Relaxed structures: Pm-3m LaAlO3(110) on I-42d CuGaS2(110)

2 cells of LaAlO3(110) on 1 of CuGaS2(110), with [1-1-1] along [1-11]; the film is strained by −0.6% and −2.0% in the plane and +0.7% along its normal. The learned potential PET-MAD placed the film on the substrate, for up to three pairs of terminations. DFT then relaxed up to 6 Å on each side of the interface, with the rest of the substrate held and the rest of the film rigid, and the same atoms of each slab alone.

The interface (14 Al, 12 Cu, 12 Ga, 14 La, 42 O and 24 S atoms), relaxed in r2SCAN+rVV10:
118
Lattice="6.4373 0 0 -2.0646 6.0972 0 0 0 56" pbc="T T F"
S 3.248 2.337 7.575
S -1.048 5.406 7.899
Ga 2.928 0.373 8.42
Cu 5.068 3.237 8.428
Cu 2.353 2.87 9.597
S 0.088 2.283 9.807
S 2.195 5.25 9.774
Ga 4.312 6.092 9.772
S 3.263 2.287 11.641
Cu 1.143 6.093 11.636
Ga -1.013 3.061 11.651
S -1.018 5.346 11.658
Cu 0 0 13.527
S 0.029 2.285 13.529
Ga 2.186 3.049 13.527
S 2.218 5.337 13.525
Ga 3.219 0 15.403
S 3.25 2.288 15.405
Cu -1.032 3.049 15.403
S -1.003 5.334 15.401
Ga 0 0 17.279
S 0.031 2.288 17.277
Cu 2.186 3.049 17.279
S 2.216 5.334 17.28
Cu 3.219 0 19.154
S 3.248 2.285 19.153
Ga -1.032 3.049 19.154
S -1.001 5.337 19.156
Cu 0 0 21.03
S 0.029 2.285 21.032
Ga 2.186 3.049 21.03
S 2.218 5.337 21.029
Ga 3.219 0 22.906
S 3.25 2.288 22.908
Cu -1.032 3.049 22.906
S -1.003 5.334 22.904
S 0.038 2.288 24.771
Cu 2.187 3.055 24.773
S 2.209 5.333 24.783
Ga 4.367 6.093 24.785
S 3.272 2.246 26.611
Ga -1.028 3.056 26.636
S -1.029 5.343 26.68
Cu 1.142 6.051 26.673
Ga 2.253 3.102 28.428
S 0.053 2.303 28.512
Cu 6.342 0.011 28.573
S 2.145 5.345 28.57
O 3.032 2.432 30.015
O -1.067 5.346 30.19
La 2.976 0.14 31.105
La 5.173 3.2 31.145
Al 6.327 0.05 31.398
O 0.855 1.677 31.361
Al 2.057 3.12 31.419
O 3.068 4.693 31.424
O 5.075 0.949 32.403
O 0.803 4.019 32.388
O 2.992 2.418 32.739
O -1.272 5.529 32.813
Al 4.136 1.621 33.936
O 5.247 3.138 33.947
O 3.072 0.08 33.984
La 0.913 1.622 33.99
Al -0.119 4.682 33.952
La 3.106 4.681 33.99
O 5.251 0.835 35.236
O 0.989 3.873 35.237
O 3.12 2.358 35.352
O -1.127 5.394 35.379
Al 6.264 0.098 36.65
O 0.921 1.622 36.65
Al 2.013 3.147 36.65
O 3.108 4.671 36.65
La 3.047 0.099 36.65
La 5.233 3.147 36.65
O 5.202 0.861 37.995
O 3.076 2.385 37.993
O 0.951 3.909 37.995
O -1.175 5.434 37.993
O 3.047 0.098 39.338
La 0.921 1.623 39.338
Al 4.139 1.623 39.337
O 5.233 3.146 39.338
Al -0.112 4.671 39.337
La 3.108 4.671 39.338
O 5.201 0.861 40.681
O 3.077 2.385 40.682
O 0.95 3.91 40.681
O -1.174 5.434 40.682
La 3.047 0.099 42.026
Al 6.264 0.098 42.025
O 0.921 1.622 42.025
Al 2.013 3.147 42.025
La 5.233 3.147 42.026
O 3.108 4.671 42.025
O 3.118 2.354 43.307
O -1.133 5.403 43.307
O 5.235 0.838 43.408
O 0.984 3.886 43.408
O 3.06 0.087 44.709
La 0.908 1.637 44.686
Al 4.144 1.619 44.716
O 5.247 3.136 44.709
Al -0.107 4.667 44.716
La 3.094 4.686 44.686
O 2.997 2.442 45.896
O -1.254 5.49 45.896
O 5.162 0.888 46.18
O 0.911 3.937 46.18
Al 6.381 0.016 47.344
Al 2.13 3.064 47.344
La 2.998 0.136 47.455
O 0.797 1.713 47.538
La 5.184 3.184 47.455
O 2.983 4.761 47.538
O 3.331 2.2 48.435
O -0.92 5.249 48.435

The strained slab of Pm-3m LaAlO3(110) alone (14 Al, 14 La and 42 O atoms), relaxed in r2SCAN+rVV10:
70
Lattice="6.4373 0 0 -2.0646 6.0972 0 0 0 32" pbc="T T F"
O 3.319 2.207 6.896
O -0.932 5.255 6.896
La 3.004 0.124 7.844
O 0.796 1.708 7.801
La 5.191 3.173 7.844
O 2.983 4.757 7.801
Al 6.38 0.012 7.986
Al 2.129 3.06 7.986
O 5.153 0.892 9.127
O 0.902 3.94 9.127
O 2.986 2.446 9.438
O -1.265 5.496 9.438
O 3.06 0.085 10.611
La 0.904 1.631 10.639
Al 4.141 1.618 10.609
O 5.246 3.134 10.61
Al -0.11 4.667 10.609
La 3.09 4.679 10.638
O 5.239 0.83 11.912
O 0.988 3.879 11.912
O 3.122 2.349 12.026
O -1.129 5.397 12.026
La 3.045 0.096 13.312
Al 6.262 0.096 13.311
O 0.919 1.62 13.312
Al 2.011 3.144 13.311
La 5.231 3.145 13.312
O 3.106 4.668 13.312
O 5.2 0.858 14.656
O 3.074 2.383 14.655
O 0.95 3.907 14.656
O -1.177 5.431 14.655
O 3.045 0.095 15.999
La 0.919 1.62 16
Al 4.137 1.62 15.999
O 5.231 3.144 15.999
Al -0.114 4.669 15.999
La 3.106 4.669 16
O 5.199 0.859 17.343
O 3.075 2.383 17.344
O 0.948 3.907 17.343
O -1.176 5.431 17.344
La 3.045 0.096 18.687
Al 6.262 0.096 18.687
O 0.919 1.62 18.687
Al 2.011 3.144 18.687
La 5.231 3.145 18.687
O 3.106 4.668 18.687
O 3.116 2.352 19.968
O -1.135 5.4 19.968
O 5.233 0.835 20.069
O 0.982 3.884 20.069
La 0.906 1.634 21.348
La 3.092 4.683 21.348
O 3.058 0.085 21.371
Al 4.142 1.616 21.377
O 5.244 3.133 21.371
Al -0.109 4.665 21.377
O 2.995 2.439 22.557
O -1.256 5.488 22.557
O 5.16 0.886 22.841
O 0.909 3.935 22.841
Al 6.379 0.013 24.005
Al 2.128 3.062 24.005
La 2.996 0.133 24.116
La 5.182 3.182 24.116
O 0.795 1.71 24.2
O 2.981 4.759 24.2
O 3.329 2.198 25.097
O -0.922 5.247 25.097
